Relaxed structures from a DFT study of OH adsorbed on bare α-MoO3(010)

They can include metastable forms and reference structures, such as a clean host or a free molecule. Learned potentials proposed many of the starting structures, and made any amorphous part.

A slab (HMo18O55, net moment 1 μB), relaxed in r2SCAN+rVV10 with the first 27 atoms held:
74
Lattice="11.0355 0 0 0 11.7096 0 0 0 23" pbc="T T F"
O 2.753 3.767 5
O 6.432 3.767 5
O 10.111 3.767 5
O 2.753 7.671 5
O 6.432 7.671 5
O 10.111 7.671 5
O 2.753 11.574 5
O 6.432 11.574 5
O 10.111 11.574 5
Mo 2.754 3.602 6.657
Mo 6.432 3.602 6.657
Mo 10.111 3.602 6.657
Mo 2.754 7.505 6.657
Mo 6.432 7.505 6.657
Mo 10.111 7.505 6.657
Mo 2.754 11.409 6.657
Mo 6.432 11.409 6.657
Mo 10.111 11.409 6.657
O 2.754 1.868 6.876
O 6.432 1.868 6.876
O 10.111 1.868 6.876
O 2.754 5.771 6.876
O 6.432 5.771 6.876
O 10.111 5.771 6.876
O 2.754 9.674 6.876
O 6.432 9.674 6.876
O 10.111 9.674 6.876
O 8.267 -0.001 7.19
O 0.915 3.893 7.192
O 4.594 3.895 7.199
O 8.272 3.898 7.194
O 0.923 7.812 7.191
O 4.597 7.802 7.199
O 8.272 7.806 7.188
O 0.911 11.704 7.207
O 4.588 11.708 7.197
O 6.42 0.001 9.035
O 10.097 0.047 9.009
O 2.753 3.902 9.027
O 6.434 3.885 9.036
O 10.117 3.895 9.029
O 2.77 7.703 9.034
O 6.451 7.803 9.017
O 10.132 7.826 8.987
O 2.724 11.686 9.027
O 0.918 5.941 9.245
O 8.259 2.036 9.348
O 8.282 5.928 9.326
O 4.607 9.825 9.299
O 8.283 9.856 9.332
O 0.922 2.042 9.352
O 4.571 2.005 9.353
O 4.622 5.913 9.359
O 0.69 9.817 9.38
Mo 0.915 4.206 9.539
Mo 8.319 8.115 9.536
Mo 0.893 0.307 9.557
Mo 4.571 0.268 9.563
Mo 8.254 0.299 9.566
Mo 4.598 4.182 9.571
Mo 8.27 4.199 9.565
Mo 4.622 8.097 9.557
Mo 0.966 8 9.698
O 2.182 9.341 10.76
O 0.876 0.145 11.221
O 4.56 0.088 11.22
O 8.272 0.133 11.224
O 4.587 4.009 11.229
O 8.275 4.048 11.225
O 0.922 4.108 11.202
O 0.515 7.542 11.239
O 4.67 7.944 11.217
O 8.339 7.937 11.193
H 1.702 9.613 11.562

A slab (HMo18O55, net moment 1 μB), relaxed in r2SCAN+rVV10 with the first 27 atoms held:
74
Lattice="11.0355 0 0 0 11.7096 0 0 0 23" pbc="T T F"
O 2.753 3.767 5
O 6.432 3.767 5
O 10.111 3.767 5
O 2.753 7.671 5
O 6.432 7.671 5
O 10.111 7.671 5
O 2.753 11.574 5
O 6.432 11.574 5
O 10.111 11.574 5
Mo 2.754 3.602 6.657
Mo 6.432 3.602 6.657
Mo 10.111 3.602 6.657
Mo 2.754 7.505 6.657
Mo 6.432 7.505 6.657
Mo 10.111 7.505 6.657
Mo 2.754 11.409 6.657
Mo 6.432 11.409 6.657
Mo 10.111 11.409 6.657
O 2.754 1.868 6.876
O 6.432 1.868 6.876
O 10.111 1.868 6.876
O 2.754 5.771 6.876
O 6.432 5.771 6.876
O 10.111 5.771 6.876
O 2.754 9.674 6.876
O 6.432 9.674 6.876
O 10.111 9.674 6.876
O 4.585 0.006 7.19
O 8.271 0 7.188
O 0.92 3.901 7.197
O 4.596 3.897 7.207
O 8.276 3.902 7.19
O 0.914 7.797 7.2
O 4.592 7.796 7.193
O 8.271 7.801 7.195
O 0.911 11.706 7.199
O 6.411 0.02 8.987
O 2.784 3.879 9.027
O 10.123 3.904 9.036
O 6.446 3.95 9.009
O 2.755 7.805 9.027
O 6.426 7.799 9.029
O 10.109 7.788 9.035
O 2.737 11.607 9.035
O 10.092 11.706 9.017
O 4.59 9.844 9.245
O 0.901 2.018 9.299
O 8.26 2.049 9.332
O 8.284 5.939 9.348
O 8.262 9.831 9.326
O 4.817 2.01 9.379
O 0.937 5.908 9.353
O 4.586 5.945 9.353
O 0.885 9.817 9.358
Mo 8.224 0.308 9.536
Mo 4.592 8.11 9.539
Mo 0.886 0.29 9.558
Mo 0.937 4.17 9.563
Mo 4.614 4.21 9.557
Mo 8.289 4.202 9.566
Mo 0.909 8.085 9.57
Mo 8.273 8.102 9.565
Mo 4.542 0.193 9.699
O 3.327 1.536 10.761
O 0.837 0.137 11.217
O 8.204 0.13 11.194
O 0.947 3.991 11.22
O 4.631 4.047 11.221
O 8.271 4.037 11.224
O 0.92 7.913 11.228
O 4.586 8.012 11.202
O 8.268 7.951 11.225
O 4.992 11.445 11.241
H 3.806 1.806 11.563

A slab (HMo18O55, net moment 1 μB), relaxed in r2SCAN+rVV10 with the first 27 atoms held:
74
Lattice="11.0355 0 0 0 11.7096 0 0 0 23" pbc="T T F"
O 2.753 3.767 5
O 6.432 3.767 5
O 10.111 3.767 5
O 2.753 7.671 5
O 6.432 7.671 5
O 10.111 7.671 5
O 2.753 11.574 5
O 6.432 11.574 5
O 10.111 11.574 5
Mo 2.754 3.602 6.657
Mo 6.432 3.602 6.657
Mo 10.111 3.602 6.657
Mo 2.754 7.505 6.657
Mo 6.432 7.505 6.657
Mo 10.111 7.505 6.657
Mo 2.754 11.409 6.657
Mo 6.432 11.409 6.657
Mo 10.111 11.409 6.657
O 2.754 1.868 6.876
O 6.432 1.868 6.876
O 10.111 1.868 6.876
O 2.754 5.771 6.876
O 6.432 5.771 6.876
O 10.111 5.771 6.876
O 2.754 9.674 6.876
O 6.432 9.674 6.876
O 10.111 9.674 6.876
O 0.913 3.859 7.201
O 4.594 3.9 7.195
O 8.274 3.896 7.201
O 0.915 7.785 7.192
O 4.593 7.803 7.189
O 8.271 7.803 7.185
O 0.912 11.69 7.218
O 4.589 11.701 7.193
O 8.276 11.701 7.2
O 10.132 3.835 9.047
O 2.743 3.929 9.027
O 6.434 3.889 9.03
O 2.78 7.789 9.038
O 6.439 7.812 9.016
O 10.081 7.786 9.019
O 2.728 11.683 9.047
O 6.426 11.7 9.037
O 10.137 0.039 9.052
O 0.91 5.861 9.242
O 4.6 2.01 9.298
O 8.258 2.006 9.336
O 0.902 9.689 9.296
O 8.29 9.843 9.349
O 4.618 5.92 9.364
O 8.28 5.902 9.35
O 4.596 9.838 9.357
Mo 4.578 0.28 9.569
Mo 8.255 0.268 9.575
Mo 4.581 4.178 9.56
Mo 8.265 4.165 9.568
Mo 0.909 7.744 9.58
Mo 4.595 8.089 9.571
Mo 8.273 8.091 9.56
Mo 0.898 11.452 9.611
Mo 0.9 4.084 9.661
O 0.961 1.954 9.784
O 2.071 2.062 10.725
O 8.264 0.126 11.235
O 4.581 0.155 11.231
O 4.56 3.988 11.217
O 8.271 4 11.227
O 0.894 7.753 11.238
O 4.593 7.928 11.23
O 8.276 7.922 11.219
O 0.73 4.281 11.304
O 0.849 11.445 11.279
H 1.62 1.897 11.574

A slab (HMo18O55, net moment 1 μB), relaxed in r2SCAN+rVV10 with the first 27 atoms held:
74
Lattice="11.0355 0 0 0 11.7096 0 0 0 23" pbc="T T F"
O 2.753 3.767 5
O 6.432 3.767 5
O 10.111 3.767 5
O 2.753 7.671 5
O 6.432 7.671 5
O 10.111 7.671 5
O 2.753 11.574 5
O 6.432 11.574 5
O 10.111 11.574 5
Mo 2.754 3.602 6.657
Mo 6.432 3.602 6.657
Mo 10.111 3.602 6.657
Mo 2.754 7.505 6.657
Mo 6.432 7.505 6.657
Mo 10.111 7.505 6.657
Mo 2.754 11.409 6.657
Mo 6.432 11.409 6.657
Mo 10.111 11.409 6.657
O 2.754 1.868 6.876
O 6.432 1.868 6.876
O 10.111 1.868 6.876
O 2.754 5.771 6.876
O 6.432 5.771 6.876
O 10.111 5.771 6.876
O 2.754 9.674 6.876
O 6.432 9.674 6.876
O 10.111 9.674 6.876
O 0.915 0.001 7.191
O 0.917 3.901 7.199
O 4.592 3.9 7.198
O 8.274 3.9 7.189
O 0.916 7.8 7.188
O 4.59 7.802 7.203
O 8.268 7.803 7.19
O 4.593 11.704 7.194
O 8.271 11.707 7.193
O 2.758 3.903 9.043
O 6.44 3.89 9.009
O 10.116 3.896 9.031
O 6.428 7.803 9.027
O 10.101 7.806 9.012
O 2.756 11.702 9.026
O 6.432 11.702 9.031
O 10.11 11.704 9.028
O 2.75 7.795 9.057
O 0.918 2.026 9.35
O 4.592 2.022 9.327
O 8.273 2.025 9.338
O 4.616 5.92 9.346
O 8.27 5.928 9.336
O 0.919 9.837 9.3
O 8.268 9.836 9.343
O 0.897 5.939 9.358
O 4.591 9.825 9.361
Mo 0.915 0.29 9.561
Mo 4.593 0.29 9.564
Mo 8.272 0.291 9.566
Mo 0.921 4.205 9.574
Mo 4.608 4.188 9.559
Mo 8.278 4.194 9.559
Mo 0.898 8.109 9.571
Mo 4.585 8.09 9.575
Mo 8.264 8.1 9.56
O 0.917 0.111 11.218
O 4.59 0.14 11.224
O 8.273 0.132 11.224
O 0.904 4.024 11.232
O 4.67 3.993 11.218
O 8.264 4.03 11.217
O 4.611 7.916 11.235
O 8.269 7.929 11.218
O 0.813 8.012 11.228
O 2.744 6.04 11.793
H 3.4 5.593 12.357
